Relaxed structures from a DFT study of an adatom of O on free-standing monolayer 2H-MoTe2

They can include metastable forms and reference structures, such as a clean host or a free molecule. Learned potentials proposed many of the starting structures, and made any amorphous part.

A slab (Mo36OTe72, charge +2), relaxed in r2SCAN+rVV10:
109
Lattice="21.2375 0 0 -10.6187 18.3922 0 0 0 20" pbc="T T F"
Te 14.131 2.058 7.949
Te 17.66 2.067 7.943
Te 15.903 5.128 7.95
Te 7.056 2.051 8.011
Te 10.597 2.059 7.966
Te -1.776 5.122 7.969
Te 1.769 5.077 8.023
Te 5.293 5.082 8.034
Te 8.826 5.118 7.992
Te 12.358 5.129 7.963
Te -3.543 8.181 7.959
Te 0.012 8.166 7.982
Te 3.548 8.156 8.013
Te 7.078 8.176 8.019
Te 10.601 8.192 7.992
Te 14.136 8.188 7.966
Te -5.304 11.231 7.963
Te -1.759 11.233 7.966
Te 1.785 11.232 7.988
Te 5.331 11.244 8.012
Te 8.865 11.269 8.034
Te 12.372 11.258 8.01
Te -7.085 14.313 8.035
Te -3.537 14.305 8
Te 0.012 14.301 7.966
Te 3.554 14.301 7.981
Te 7.108 14.324 8.022
Te -5.317 17.374 8.035
Te -1.758 17.373 7.963
Te 1.764 17.372 7.959
Te 5.297 17.371 7.968
Te -0.023 2.013 8.06
Te 3.504 1.982 8.094
Te 10.656 14.369 8.094
Te -8.88 17.39 8.05
Te 8.866 17.408 8.06
Mo 15.897 3.085 9.746
Mo 10.617 0.01 9.761
Mo 14.14 0.018 9.754
Mo 17.639 0.054 9.776
Mo 5.293 3.032 9.84
Mo 8.843 3.072 9.788
Mo 12.37 3.081 9.755
Mo 19.393 3.092 9.776
Mo -0.01 6.129 9.788
Mo 3.528 6.116 9.822
Mo 7.075 6.122 9.814
Mo 10.601 6.143 9.781
Mo 14.137 6.142 9.755
Mo 17.675 6.141 9.754
Mo -1.769 9.193 9.764
Mo 1.77 9.191 9.79
Mo 5.308 9.198 9.81
Mo 8.855 9.207 9.814
Mo 12.381 9.201 9.788
Mo 15.92 9.195 9.761
Mo -7.052 12.234 9.793
Mo -3.533 12.238 9.771
Mo 0.002 12.262 9.769
Mo 3.546 12.266 9.789
Mo 7.088 12.281 9.821
Mo 10.641 12.294 9.839
Mo -5.312 15.33 9.811
Mo -1.745 15.335 9.771
Mo 1.775 15.331 9.764
Mo 5.307 15.339 9.787
Mo -3.501 18.385 9.793
Mo 21.23 0.007 9.924
Mo 1.736 3.053 9.856
Mo -8.734 15.442 9.879
Mo 8.844 15.364 9.855
Mo -7.12 18.237 9.88
Te 14.135 2.062 11.549
Te 15.902 5.123 11.549
Te 3.494 1.986 11.628
Te 7.106 2.041 11.607
Te 10.627 2.05 11.566
Te -0.109 2.147 11.61
Te 17.628 2.086 11.579
Te -1.812 5.141 11.569
Te 1.744 5.124 11.623
Te 5.303 5.099 11.619
Te 8.854 5.109 11.597
Te 12.38 5.115 11.562
Te -3.546 8.171 11.556
Te -0.01 8.179 11.579
Te 3.531 8.178 11.603
Te 7.078 8.177 11.606
Te 10.622 8.172 11.596
Te 14.158 8.167 11.566
Te -5.274 11.198 11.582
Te -1.756 11.227 11.568
Te 1.767 11.243 11.578
Te 5.304 11.248 11.603
Te 12.405 11.221 11.606
Te 8.856 11.253 11.619
Te -6.977 14.193 11.627
Te -3.492 14.28 11.569
Te 0.019 14.302 11.568
Te 3.532 14.314 11.578
Te 7.054 14.322 11.622
Te 10.647 14.376 11.628
Te -5.159 17.341 11.627
Te -1.714 17.364 11.582
Te 1.771 17.38 11.555
Te 5.262 17.393 11.569
Te 8.707 17.415 11.61
O -9.933 17.999 11.914
Te -8.289 17.049 12.057

A slab (Mo36OTe72, charge +2, net moment 2 μB), relaxed in r2SCAN+rVV10:
109
Lattice="21.2375 0 0 -10.6187 18.3922 0 0 0 20" pbc="T T F"
Te 7.044 2.041 8.14
Te 10.595 2.057 8.063
Te 14.13 2.055 8.058
Te 17.681 2.053 8.105
Te -1.778 5.136 8.078
Te 5.293 5.088 8.145
Te 8.824 5.119 8.101
Te 12.361 5.127 8.06
Te 15.906 5.131 8.059
Te -3.539 8.19 8.06
Te 0.014 8.163 8.104
Te 3.55 8.155 8.127
Te 7.074 8.179 8.115
Te 10.599 8.195 8.099
Te 14.137 8.192 8.063
Te -5.301 11.236 8.077
Te -1.752 11.238 8.073
Te 1.789 11.231 8.096
Te 5.331 11.244 8.124
Te 8.859 11.266 8.142
Te 12.374 11.276 8.148
Te -7.051 14.3 8.115
Te -3.548 14.311 8.144
Te 0.012 14.296 8.073
Te 3.559 14.301 8.101
Te -5.291 17.35 8.112
Te -1.762 17.371 8.081
Te 1.761 17.365 8.061
Te 5.286 17.369 8.081
Te -0.022 2.033 8.21
Te 3.517 2.002 8.193
Te 1.768 5.064 8.166
Te 7.126 14.335 8.179
Te 10.646 14.348 8.187
Te 8.854 17.401 8.198
Te -8.885 17.389 8.574
Mo 10.629 0.015 9.865
Mo 14.128 0.009 9.861
Mo -1.818 3.149 9.916
Mo 8.848 3.066 9.893
Mo 12.362 3.083 9.857
Mo 15.886 3.09 9.86
Mo -0.022 6.126 9.915
Mo 3.533 6.119 9.942
Mo 7.068 6.14 9.919
Mo 10.613 6.139 9.883
Mo 14.131 6.149 9.857
Mo 17.68 6.158 9.861
Mo -1.772 9.201 9.875
Mo 1.775 9.196 9.904
Mo 5.318 9.196 9.921
Mo 8.838 9.204 9.919
Mo 12.388 9.194 9.893
Mo 15.923 9.187 9.865
Mo -3.522 12.222 9.886
Mo -7.025 12.263 9.91
Mo 0.011 12.259 9.882
Mo 3.544 12.26 9.904
Mo 7.087 12.263 9.942
Mo -1.728 15.333 9.886
Mo 1.768 15.327 9.876
Mo 5.297 15.354 9.915
Mo -3.518 18.356 9.911
Mo 6.998 18.39 9.917
Mo 1.763 3.053 10.014
Mo 5.279 3.054 9.963
Mo 10.603 12.303 9.963
Mo -5.326 15.341 9.961
Mo 8.878 15.361 10.016
Mo 3.799 0.025 10.053
Mo 12.49 15.089 10.051
Mo 20.978 0.145 10.161
Te 7.108 2.039 11.704
Te 10.628 2.05 11.674
Te 14.124 2.062 11.655
Te 17.621 2.088 11.677
Te 5.315 5.118 11.739
Te 8.858 5.112 11.692
Te 12.382 5.115 11.667
Te 15.897 5.133 11.652
Te -1.83 5.181 11.71
Te -3.548 8.183 11.669
Te -0.012 8.19 11.691
Te 3.537 8.185 11.718
Te 7.079 8.176 11.724
Te 10.621 8.168 11.695
Te 14.159 8.167 11.675
Te -5.268 11.187 11.691
Te -1.748 11.228 11.686
Te 1.769 11.242 11.696
Te 5.299 11.24 11.721
Te 8.844 11.231 11.742
Te 12.407 11.223 11.697
Te -3.481 14.272 11.677
Te 0.023 14.297 11.687
Te 3.523 14.31 11.693
Te 7.042 14.308 11.74
Te -1.703 17.367 11.687
Te 1.761 17.376 11.668
Te 5.221 17.391 11.708
Te 3.538 2.047 11.832
Te -0.138 2.246 11.82
Te 1.749 5.15 11.752
Te -6.941 14.14 11.836
Te 10.616 14.306 11.836
Te -5.095 17.337 11.839
Te 8.613 17.391 11.832
O -9.892 18.003 11.833
Te -8.255 17.021 11.942

A slab (Mo36OTe72, charge +2), relaxed in r2SCAN+rVV10:
109
Lattice="21.2375 0 0 -10.6187 18.3922 0 0 0 20" pbc="T T F"
Te 14.154 2.047 7.934
Te 10.609 2.051 7.928
Te -1.766 5.119 7.948
Te 8.842 5.118 7.939
Te 12.378 5.114 7.933
Te 15.922 5.11 7.934
Te -3.54 8.172 7.94
Te 10.607 8.175 7.939
Te 14.146 8.179 7.928
Te -5.312 11.234 7.933
Te -1.767 11.238 7.938
Te 0.002 14.303 7.938
Te -1.767 17.375 7.933
Te 1.772 17.371 7.94
Te 5.302 17.361 7.948
Te 3.538 2.028 7.997
Te 17.7 2.042 7.967
Te 7.067 2.061 7.976
Te 1.779 5.074 8.017
Te 5.305 5.1 7.981
Te 0.009 8.16 7.96
Te 3.546 8.165 7.959
Te 7.079 8.174 7.968
Te 1.782 11.233 7.956
Te 5.321 11.239 7.959
Te 8.854 11.248 7.981
Te 12.367 11.241 7.976
Te -7.095 14.304 7.999
Te -3.557 14.315 7.972
Te 3.557 14.304 7.96
Te 7.114 14.315 8.018
Te 10.631 14.313 7.997
Te -5.317 17.384 7.999
Te 0.004 1.975 8.148
Te -8.852 17.371 8.133
Te 8.911 17.401 8.149
Mo 10.618 0.009 9.73
Mo 14.158 0.006 9.741
Mo 8.86 3.084 9.744
Mo 12.38 3.064 9.725
Mo 15.914 3.073 9.743
Mo 10.611 6.135 9.737
Mo 14.155 6.138 9.725
Mo 17.691 6.127 9.74
Mo -1.769 9.198 9.739
Mo 12.378 9.176 9.744
Mo 15.919 9.191 9.73
Mo -3.542 12.247 9.74
Mo -0.001 12.262 9.738
Mo -1.759 15.336 9.74
Mo 1.768 15.325 9.739
Mo 7.114 0.004 9.754
Mo 17.602 0.016 9.798
Mo 5.287 3.06 9.795
Mo 19.406 3.14 9.798
Mo -0.016 6.125 9.775
Mo 3.555 6.143 9.781
Mo 7.087 6.121 9.759
Mo 1.777 9.186 9.754
Mo 5.303 9.199 9.761
Mo 8.861 9.194 9.76
Mo 7.076 12.242 9.782
Mo 14.172 12.229 9.755
Mo 3.552 12.259 9.754
Mo 10.611 12.283 9.796
Mo -5.318 15.331 9.792
Mo 5.306 15.342 9.775
Mo 3.595 0.054 9.856
Mo 1.816 3.043 9.851
Mo 8.892 15.296 9.851
Mo 12.369 15.251 9.856
Mo -10.507 18.328 10.037
Te 10.625 2.049 11.534
Te 14.135 2.055 11.533
Te 12.387 5.11 11.523
Te 15.906 5.122 11.533
Te -3.549 8.179 11.528
Te 7.081 8.172 11.55
Te 14.157 8.166 11.534
Te -5.29 11.207 11.546
Te -1.766 11.238 11.538
Te 1.768 11.24 11.54
Te -3.511 14.288 11.544
Te 0.004 14.302 11.539
Te -1.732 17.37 11.546
Te 1.761 17.375 11.529
Te 7.113 2.056 11.551
Te 17.636 2.079 11.588
Te -0.065 2.2 11.592
Te 1.781 5.149 11.589
Te 5.327 5.123 11.576
Te 8.862 5.114 11.552
Te -1.805 5.178 11.593
Te -0.004 8.191 11.551
Te 3.542 8.189 11.57
Te 10.621 8.159 11.553
Te 5.297 11.229 11.57
Te 8.845 11.216 11.576
Te 12.394 11.203 11.551
Te -7.017 14.2 11.604
Te 3.523 14.3 11.551
Te 7.05 14.275 11.59
Te 8.681 17.348 11.592
Te -5.187 17.369 11.604
Te 5.232 17.366 11.593
Te 3.575 2.062 11.672
Te 10.62 14.264 11.674
Te -8.398 17.109 11.795
O -10.059 18.069 12.072

A slab (Mo36OTe72, charge +2, net moment 4 μB), relaxed in r2SCAN+rVV10:
109
Lattice="21.2375 0 0 -10.6187 18.3922 0 0 0 20" pbc="T T F"
Te 7.045 2.023 8.15
Te 10.586 2.055 8.07
Te 14.121 2.058 8.072
Te 17.657 2.06 8.094
Te -1.792 5.147 8.094
Te 1.758 5.12 8.11
Te 5.28 5.069 8.143
Te 8.81 5.113 8.105
Te 12.348 5.13 8.076
Te 15.89 5.131 8.068
Te -3.551 8.196 8.064
Te 0.005 8.178 8.094
Te 3.55 8.157 8.124
Te 7.075 8.173 8.119
Te 10.592 8.197 8.1
Te 14.127 8.197 8.061
Te -5.306 11.238 8.081
Te -1.749 11.241 8.068
Te 1.794 11.234 8.092
Te 5.334 11.246 8.121
Te 8.863 11.274 8.136
Te -7.038 14.309 8.125
Te 0.02 14.293 8.075
Te 3.562 14.304 8.103
Te -5.234 17.319 8.072
Te -1.737 17.364 8.084
Te 1.763 17.362 8.062
Te 5.268 17.369 8.09
Te -0.046 2.073 8.216
Te 12.373 11.28 8.153
Te -3.534 14.301 8.154
Te 7.114 14.325 8.165
Te 10.655 14.37 8.21
Te 8.81 17.399 8.221
Te 3.48 1.989 8.267
Te -8.857 17.428 8.602
Mo 10.644 0.012 9.873
Mo 14.114 0.007 9.872
Mo 17.569 0.032 9.928
Mo 8.845 3.065 9.903
Mo 12.35 3.077 9.867
Mo 15.889 3.087 9.872
Mo 19.365 3.15 9.927
Mo -0.009 6.15 9.909
Mo 3.514 6.115 9.935
Mo 7.052 6.127 9.921
Mo 10.59 6.144 9.889
Mo 14.125 6.164 9.865
Mo 17.658 6.168 9.866
Mo -1.776 9.211 9.873
Mo 1.77 9.2 9.897
Mo 5.316 9.199 9.915
Mo 8.84 9.217 9.918
Mo 12.382 9.19 9.897
Mo 15.908 9.189 9.868
Mo -3.515 12.208 9.889
Mo -7.025 12.267 9.918
Mo 0.015 12.255 9.881
Mo 3.548 12.264 9.901
Mo 7.091 12.268 9.939
Mo -1.711 15.329 9.892
Mo 1.773 15.327 9.88
Mo 5.304 15.345 9.921
Mo -3.489 18.329 9.92
Mo 5.299 3.055 9.971
Mo 1.684 3.189 9.998
Mo 10.602 12.301 9.967
Mo -5.302 15.333 9.973
Mo 8.837 15.333 10.02
Mo -8.719 15.106 10.067
Mo -6.688 18.315 10.064
Mo 20.957 0.158 10.166
Te 7.105 2.022 11.712
Te 10.619 2.049 11.686
Te 14.114 2.065 11.663
Te 17.601 2.096 11.714
Te 5.296 5.109 11.743
Te 8.839 5.112 11.701
Te 12.368 5.121 11.667
Te 15.884 5.139 11.66
Te -1.838 5.204 11.701
Te -3.555 8.193 11.668
Te -0.016 8.205 11.689
Te 3.536 8.188 11.706
Te 7.074 8.174 11.716
Te 10.61 8.174 11.7
Te 14.149 8.175 11.686
Te -5.27 11.186 11.695
Te -1.741 11.227 11.691
Te 1.776 11.24 11.693
Te 5.301 11.238 11.716
Te 8.844 11.236 11.747
Te 12.404 11.224 11.7
Te -3.462 14.254 11.682
Te 0.033 14.288 11.691
Te 3.525 14.305 11.697
Te -1.674 17.357 11.699
Te 1.763 17.369 11.683
Te 5.2 17.387 11.718
O -9.887 17.955 11.714
Te 3.473 2.037 11.764
Te -0.141 2.295 11.81
Te 1.742 5.207 11.785
Te 7.029 14.288 11.758
Te 10.624 14.318 11.836
Te 8.573 17.377 11.821
Te -6.926 14.138 11.851
Te -8.191 17.054 11.939
Te -5.021 17.299 11.9

A slab (Mo36OTe72, charge +2), relaxed in r2SCAN+rVV10:
109
Lattice="21.2375 0 0 -10.6187 18.3922 0 0 0 20" pbc="T T F"
Te 0.015 2.075 7.407
Te 17.689 2.078 7.403
Te 7.055 14.283 7.406
Te 10.645 14.281 7.403
Te -8.814 17.367 7.408
Te 5.278 17.361 7.407
Te 3.538 2.042 7.473
Te 7.082 2.046 7.462
Te 10.617 2.042 7.46
Te 14.156 2.042 7.462
Te -1.769 5.107 7.471
Te 1.777 5.122 7.453
Te 5.314 5.11 7.462
Te 8.845 5.105 7.458
Te 12.384 5.112 7.46
Te 15.925 5.116 7.455
Te -3.54 8.18 7.46
Te 0.003 8.177 7.462
Te 3.536 8.173 7.462
Te 7.076 8.173 7.459
Te 10.62 8.169 7.461
Te 14.158 8.173 7.459
Te -5.304 11.237 7.46
Te -1.772 11.237 7.463
Te 1.765 11.24 7.461
Te 5.306 11.229 7.456
Te 8.847 11.237 7.461
Te 12.393 11.233 7.455
Te -7.079 14.306 7.47
Te -3.537 14.305 7.462
Te -0.001 14.301 7.461
Te 3.536 14.302 7.465
Te -5.293 17.37 7.453
Te -1.772 17.366 7.461
Te 1.758 17.372 7.456
Te 8.848 17.369 7.496
Mo 0.101 0.06 9.211
Mo 17.592 0.068 9.208
Mo 19.47 3.021 9.239
Mo 1.745 3.082 9.249
Mo 15.946 3.065 9.246
Mo 7.068 12.282 9.247
Mo 10.625 12.278 9.246
Mo 8.854 15.198 9.208
Mo 5.331 15.34 9.242
Mo 12.356 15.349 9.24
Mo -7.077 18.36 9.249
Mo 3.55 18.368 9.247
Mo 7.083 0.003 9.261
Mo 10.611 -0.002 9.26
Mo 5.314 3.068 9.259
Mo 8.854 3.066 9.261
Mo 12.386 3.069 9.256
Mo 0.012 6.132 9.257
Mo 3.544 6.129 9.261
Mo 7.085 6.135 9.261
Mo 10.608 6.125 9.26
Mo 14.159 6.129 9.258
Mo 17.688 6.139 9.256
Mo -1.768 9.193 9.262
Mo 1.771 9.202 9.262
Mo 5.305 9.192 9.26
Mo 8.85 9.191 9.256
Mo 12.39 9.198 9.258
Mo 15.923 9.193 9.261
Mo 14.16 12.249 9.256
Mo -3.538 12.264 9.262
Mo -0.005 12.259 9.262
Mo 3.544 12.252 9.257
Mo -5.304 15.337 9.258
Mo -1.765 15.323 9.262
Mo 1.766 15.336 9.257
Te 8.842 17.364 10.778
Te 3.53 2.037 11.034
Te 14.165 2.037 11.038
Te -1.77 5.088 11.032
Te 8.848 11.247 11.039
Te -7.095 14.313 11.034
Te 3.551 14.311 11.039
Te 0.005 2.042 11.063
Te 7.08 2.046 11.06
Te 10.622 2.042 11.059
Te 17.697 2.044 11.063
Te 1.772 5.11 11.061
Te 5.313 5.108 11.06
Te 8.846 5.106 11.064
Te 12.387 5.109 11.057
Te 15.929 5.104 11.054
Te -3.541 8.174 11.061
Te 0.002 8.172 11.06
Te 3.537 8.173 11.061
Te 7.079 8.177 11.06
Te 10.619 8.173 11.056
Te 14.156 8.172 11.06
Te -5.309 11.239 11.06
Te -1.772 11.237 11.062
Te 1.77 11.243 11.061
Te 5.315 11.24 11.054
Te 12.384 11.243 11.054
Te -3.541 14.307 11.06
Te 0.004 14.304 11.061
Te 7.08 14.306 11.062
Te 10.619 14.305 11.063
Te -8.848 17.375 11.062
Te -5.306 17.372 11.061
Te -1.771 17.367 11.062
Te 1.771 17.375 11.055
Te 5.312 17.372 11.062
O 8.819 17.347 12.597

A slab (Mo36OTe72), relaxed in r2SCAN+rVV10:
109
Lattice="21.2375 0 0 -10.6187 18.3922 0 0 0 20" pbc="T T F"
Te 7.08 2.045 7.439
Te 10.618 2.045 7.438
Te 0.009 2.072 7.402
Te 17.691 2.073 7.401
Te 1.773 5.117 7.437
Te 5.31 5.109 7.439
Te 8.849 5.108 7.447
Te 12.389 5.109 7.438
Te 15.926 5.118 7.435
Te -3.537 8.175 7.439
Te 0 8.175 7.439
Te 3.538 8.173 7.448
Te 7.079 8.171 7.434
Te 10.62 8.171 7.434
Te 14.162 8.173 7.447
Te -5.305 11.239 7.436
Te -1.769 11.239 7.448
Te 1.767 11.238 7.436
Te 5.303 11.23 7.428
Te 8.85 11.241 7.448
Te 12.397 11.23 7.428
Te -3.537 14.305 7.436
Te -0.001 14.305 7.436
Te 7.06 14.283 7.394
Te 10.64 14.283 7.394
Te -8.82 17.366 7.399
Te -5.299 17.371 7.433
Te -1.77 17.371 7.449
Te 1.76 17.371 7.432
Te 5.281 17.366 7.397
Te 3.537 2.043 7.458
Te 14.162 2.044 7.456
Te -1.769 5.108 7.459
Te -7.079 14.307 7.452
Te 3.541 14.307 7.451
Te 8.849 17.37 7.489
Mo 7.074 0.005 9.237
Mo 10.625 0.005 9.236
Mo 0.096 0.055 9.204
Mo 17.601 0.056 9.202
Mo 19.469 3.031 9.228
Mo 1.745 3.079 9.233
Mo 5.318 3.071 9.237
Mo 8.849 3.059 9.237
Mo 12.38 3.071 9.235
Mo 15.954 3.08 9.231
Mo 0.015 6.137 9.238
Mo 3.541 6.124 9.238
Mo 7.073 6.134 9.235
Mo 10.626 6.134 9.235
Mo 14.158 6.123 9.236
Mo 17.685 6.137 9.237
Mo -5.301 9.201 9.236
Mo -1.769 9.189 9.238
Mo 1.763 9.201 9.236
Mo 5.316 9.198 9.233
Mo 8.85 9.185 9.229
Mo 12.383 9.198 9.232
Mo 3.542 12.247 9.23
Mo 14.158 12.247 9.23
Mo -3.545 12.266 9.235
Mo 0.007 12.266 9.235
Mo 7.055 12.274 9.223
Mo 10.645 12.273 9.223
Mo 8.849 15.212 9.199
Mo -5.296 15.336 9.233
Mo -1.769 15.319 9.236
Mo 1.758 15.337 9.232
Mo 5.341 15.344 9.22
Mo 12.359 15.344 9.221
Mo -7.079 18.364 9.231
Mo 3.54 18.364 9.228
Te 8.847 17.366 10.781
Te 0.003 2.045 11.045
Te 3.534 2.039 11.011
Te 7.079 2.045 11.036
Te 10.62 2.045 11.035
Te 14.165 2.039 11.009
Te 17.695 2.045 11.044
Te -1.769 5.097 11.012
Te 1.772 5.111 11.038
Te 5.311 5.109 11.035
Te 8.85 5.11 11.024
Te 12.389 5.109 11.034
Te 15.927 5.111 11.037
Te -3.538 8.175 11.036
Te 0.001 8.176 11.036
Te 3.541 8.176 11.024
Te 7.081 8.176 11.031
Te 10.618 8.176 11.03
Te 14.159 8.175 11.023
Te -5.31 11.242 11.033
Te -1.769 11.242 11.024
Te 1.772 11.243 11.033
Te 5.309 11.238 11.03
Te 8.85 11.247 11.003
Te 12.39 11.237 11.03
Te -7.09 14.311 11.006
Te -3.54 14.305 11.034
Te 0.002 14.306 11.033
Te 3.552 14.312 11.004
Te 7.078 14.298 11.037
Te 10.621 14.298 11.038
Te -8.844 17.369 11.042
Te -5.307 17.37 11.036
Te -1.769 17.37 11.025
Te 1.768 17.371 11.034
Te 5.305 17.37 11.04
O 8.843 17.364 12.606

A slab (Mo36OTe72), relaxed in r2SCAN+rVV10:
109
Lattice="21.2375 0 0 -10.6187 18.3922 0 0 0 20" pbc="T T F"
Te 14.135 2.052 8.048
Te 15.91 5.127 8.048
Te 10.593 2.053 8.06
Te 17.686 2.052 8.108
Te -1.773 5.133 8.069
Te 5.292 5.092 8.128
Te 8.823 5.117 8.088
Te 12.361 5.126 8.07
Te -3.536 8.184 8.066
Te 0.018 8.161 8.085
Te 3.547 8.156 8.11
Te 7.074 8.178 8.129
Te 10.599 8.194 8.087
Te 14.138 8.193 8.059
Te -5.298 11.235 8.061
Te -1.754 11.236 8.063
Te 1.789 11.229 8.099
Te 5.329 11.244 8.109
Te 8.855 11.265 8.127
Te 12.371 11.277 8.149
Te -7.058 14.299 8.116
Te -3.547 14.311 8.134
Te 0.012 14.295 8.063
Te 3.56 14.298 8.084
Te -5.292 17.358 8.117
Te -1.759 17.365 8.062
Te 1.764 17.364 8.066
Te 5.288 17.363 8.069
Te -0.026 2.025 8.184
Te 3.519 1.998 8.179
Te 7.039 2.042 8.151
Te 1.772 5.049 8.187
Te 7.133 14.336 8.186
Te 10.649 14.348 8.177
Te 8.854 17.405 8.183
Te -8.893 17.397 8.535
Mo 12.369 3.065 9.85
Mo 14.15 6.15 9.849
Mo 10.615 0.008 9.856
Mo 14.142 0.012 9.854
Mo -1.798 3.149 9.906
Mo 8.857 3.079 9.885
Mo 15.88 3.094 9.851
Mo -0.034 6.144 9.904
Mo 3.557 6.138 9.931
Mo 7.07 6.117 9.911
Mo 10.595 6.145 9.875
Mo 17.68 6.141 9.854
Mo -1.754 9.202 9.865
Mo 1.774 9.182 9.893
Mo 5.295 9.206 9.91
Mo 8.857 9.213 9.91
Mo 12.382 9.184 9.884
Mo 15.92 9.197 9.855
Mo -3.523 12.219 9.873
Mo 7.083 12.245 9.93
Mo -7.01 12.251 9.898
Mo 0.001 12.262 9.87
Mo 3.555 12.267 9.892
Mo -5.321 15.335 9.943
Mo -1.724 15.335 9.874
Mo 1.774 15.312 9.864
Mo 5.282 15.352 9.902
Mo -3.495 18.34 9.899
Mo 6.994 18.377 9.905
Mo 3.753 0.023 10.035
Mo 1.75 3 10.006
Mo 5.259 3.078 9.954
Mo 10.583 12.3 9.952
Mo 12.476 15.132 10.034
Mo 8.897 15.378 10.005
Mo 21.003 0.137 10.121
Te 14.13 2.059 11.649
Te 12.383 5.113 11.642
Te 15.902 5.128 11.649
Te -3.544 8.18 11.645
Te 1.764 17.373 11.645
Te 7.099 2.037 11.676
Te 10.625 2.045 11.663
Te 17.63 2.084 11.654
Te 1.752 5.131 11.71
Te 5.314 5.122 11.738
Te 8.856 5.11 11.691
Te -1.822 5.175 11.7
Te -0.008 8.189 11.687
Te 3.533 8.186 11.713
Te 7.077 8.177 11.692
Te 10.622 8.17 11.69
Te 14.161 8.17 11.662
Te -5.265 11.19 11.685
Te -1.75 11.228 11.672
Te 1.769 11.241 11.67
Te 5.297 11.242 11.712
Te 8.841 11.231 11.736
Te 12.405 11.227 11.674
Te -3.485 14.274 11.659
Te 0.022 14.295 11.672
Te 3.525 14.307 11.686
Te 7.052 14.311 11.708
Te -1.703 17.358 11.685
Te 5.227 17.384 11.7
Te 3.541 2.043 11.817
Te -0.132 2.214 11.804
Te -6.953 14.154 11.802
Te 10.621 14.306 11.815
Te -5.114 17.338 11.803
Te 8.637 17.401 11.803
O -9.939 18.002 11.907
Te -8.288 17.048 11.952

A slab (Mo36OTe72), relaxed in r2SCAN+rVV10:
109
Lattice="21.2375 0 0 -10.6187 18.3922 0 0 0 20" pbc="T T F"
Te 7.08 2.044 7.437
Te 10.617 2.044 7.436
Te 0.01 2.071 7.397
Te 17.69 2.071 7.396
Te 1.775 5.118 7.432
Te 5.311 5.109 7.438
Te 8.849 5.109 7.447
Te 12.388 5.11 7.435
Te 15.925 5.118 7.431
Te -3.538 8.177 7.437
Te 0 8.176 7.438
Te 3.539 8.174 7.449
Te 7.079 8.172 7.438
Te 10.619 8.173 7.438
Te 14.16 8.175 7.447
Te -5.307 11.239 7.438
Te -1.769 11.239 7.448
Te 1.768 11.238 7.438
Te 5.304 11.23 7.432
Te 12.395 11.231 7.432
Te -3.538 14.303 7.438
Te -0.002 14.303 7.437
Te 7.059 14.281 7.395
Te 10.64 14.282 7.397
Te -8.819 17.363 7.397
Te -5.299 17.368 7.433
Te -1.77 17.369 7.447
Te 1.76 17.368 7.43
Te 5.281 17.364 7.396
Te 3.538 2.042 7.454
Te 14.161 2.042 7.451
Te -1.769 5.108 7.453
Te 8.85 11.241 7.454
Te -7.08 14.305 7.455
Te 3.541 14.304 7.453
Te 8.85 17.37 7.486
Mo 7.074 0.004 9.236
Mo 10.625 0.004 9.234
Mo 0.098 0.055 9.199
Mo 17.602 0.055 9.2
Mo 19.468 3.03 9.221
Mo 1.746 3.08 9.228
Mo 5.319 3.07 9.235
Mo 8.849 3.058 9.235
Mo 12.38 3.071 9.232
Mo 15.952 3.079 9.226
Mo 0.015 6.136 9.234
Mo 3.541 6.123 9.237
Mo 7.074 6.134 9.236
Mo 10.625 6.133 9.235
Mo 14.158 6.124 9.234
Mo 17.685 6.136 9.233
Mo -5.301 9.199 9.236
Mo -1.769 9.189 9.237
Mo 1.763 9.2 9.237
Mo 5.316 9.198 9.236
Mo 8.849 9.185 9.234
Mo 12.383 9.198 9.236
Mo 3.541 12.246 9.234
Mo 14.157 12.246 9.234
Mo -3.545 12.265 9.237
Mo 0.007 12.264 9.237
Mo 7.055 12.274 9.227
Mo 10.644 12.274 9.228
Mo 8.849 15.214 9.199
Mo -5.297 15.335 9.234
Mo -1.77 15.318 9.236
Mo 1.758 15.335 9.232
Mo 5.34 15.343 9.221
Mo 12.359 15.344 9.223
Mo -7.078 18.363 9.228
Mo 3.539 18.364 9.226
Te 8.85 17.368 10.779
Te 0.003 2.046 11.039
Te 3.533 2.039 11.008
Te 7.079 2.044 11.034
Te 10.621 2.044 11.032
Te 14.165 2.039 11.005
Te 17.695 2.047 11.039
Te -1.769 5.095 11.007
Te 1.771 5.11 11.035
Te 5.31 5.107 11.034
Te 8.85 5.108 11.025
Te 12.389 5.107 11.032
Te 15.927 5.11 11.032
Te -3.538 8.172 11.034
Te 0 8.173 11.034
Te 3.54 8.174 11.026
Te 7.081 8.174 11.034
Te 10.619 8.174 11.033
Te 14.159 8.173 11.024
Te -5.309 11.24 11.035
Te -1.769 11.239 11.026
Te 1.771 11.24 11.035
Te 5.309 11.238 11.034
Te 8.849 11.247 11.008
Te 12.39 11.237 11.035
Te -7.091 14.311 11.008
Te -3.54 14.305 11.035
Te 0.002 14.305 11.034
Te 3.551 14.311 11.006
Te 7.078 14.301 11.039
Te 10.619 14.301 11.04
Te -8.845 17.371 11.04
Te -5.307 17.37 11.035
Te -1.769 17.37 11.024
Te 1.768 17.37 11.032
Te 5.305 17.371 11.038
O 8.856 17.362 12.605
